Relaxed structures from a DFT study of gaseous MoMeF3; name: trifluoro(methyl)molybdenum

They can include metastable forms and fragments. An ion may have rearranged or come apart. Learned potentials proposed many of the starting structures.

The neutral form of MoMeF3 (1 C, 3 F, 3 H and 1 Mo atoms, triplet), relaxed in ωB97X-D3(BJ):
8
pbc="F F F"
Mo 0.294 -0.374 -0.949
C -0.28 0.356 0.905
H -0.757 -0.441 1.484
H -0.988 1.179 0.774
H 0.598 0.719 1.448
F 1.032 1.168 -1.665
F 1.466 -1.706 -0.408
F -1.364 -0.901 -1.59

The cation of MoMeF3 (1 C, 3 F, 3 H and 1 Mo atoms, charge +1, doublet), relaxed in ωB97X-D3(BJ):
8
pbc="F F F"
Mo 0.281 -0.313 -0.905
C -0.239 0.414 0.903
H -0.7 -0.453 1.402
H -0.976 1.217 0.789
H 0.653 0.738 1.45
F 0.984 1.141 -1.63
F 1.246 -1.752 -0.483
F -1.249 -0.991 -1.527

The anion of MoMeF3 (1 C, 3 F, 3 H and 1 Mo atoms, charge -1, quartet), relaxed in ωB97X-D3(BJ):
8
pbc="F F F"
Mo 0.108 -0.743 0.76
C -0.112 0.845 -0.663
H -0.134 0.469 -1.692
H -1.043 1.394 -0.47
H 0.714 1.56 -0.566
F 0.073 0.65 2.168
F -1.135 -2.195 0.276
F 1.527 -1.98 0.186
